Relaxed crystal structures

ThAu (Cmcm), relaxed in r2SCAN:
{"group": "Cmcm", "cell": {"a": 3.853, "b": 11.817, "c": 4.579}, "sites": [["Th", "4c", 0, 0.1485, 0.25], ["Au", "4c", 0, 0.4233, 0.25]]}

Th2Au (I4/mcm), relaxed in r2SCAN:
{"group": "I4/mcm", "cell": {"a": 7.461, "c": 6.029}, "sites": [["Th", "8h", 0.1573, 0.6573, 0], ["Au", "4a", 0, 0, 0.25]]}

LaThAu2 (Amm2), relaxed in r2SCAN:
{"group": "Amm2", "cell": {"a": 4.746, "b": 3.984, "c": 11.448}, "sites": [["Th", "2a", 0, 0, 0.144], ["Au", "2a", 0, 0, 0.4242], ["La", "2b", 0.5, 0, 0.8721], ["Au", "2b", 0.5, 0, 0.6]]}

YThAu2 (Amm2), relaxed in r2SCAN:
{"group": "Amm2", "cell": {"a": 4.643, "b": 3.876, "c": 11.217}, "sites": [["Th", "2a", 0, 0, 0.144], ["Au", "2a", 0, 0, 0.4184], ["Y", "2b", 0.5, 0, 0.8707], ["Au", "2b", 0.5, 0, 0.5978]]}

BaTh3Au2 (P4/mmm), relaxed in r2SCAN:
{"group": "P4/mmm", "cell": {"a": 3.795, "c": 12.568}, "sites": [["Ba", "1a", 0, 0, 0], ["Au", "2h", 0.5, 0.5, 0.1914], ["Th", "2g", 0, 0, 0.3128], ["Th", "1d", 0.5, 0.5, 0.5]]}

Th3Au (P4/mmm), relaxed in r2SCAN:
{"group": "P4/mmm", "cell": {"a": 3.684, "c": 8.642}, "sites": [["Au", "1c", 0.5, 0.5, 0], ["Th", "2g", 0, 0, 0.2195], ["Th", "1d", 0.5, 0.5, 0.5]]}

SrTh3Au2 (P4/mmm), relaxed in r2SCAN:
{"group": "P4/mmm", "cell": {"a": 3.749, "c": 12.339}, "sites": [["Sr", "1a", 0, 0, 0], ["Au", "2h", 0.5, 0.5, 0.179], ["Th", "2g", 0, 0, 0.3093], ["Th", "1d", 0.5, 0.5, 0.5]]}

BaTh2Au2 (I4/mmm), relaxed in r2SCAN:
{"group": "I4/mmm", "cell": {"a": 3.839, "c": 20.232}, "sites": [["Ba", "2a", 0, 0, 0], ["Au", "4e", 0, 0, 0.3795], ["Th", "4e", 0, 0, 0.1924]]}
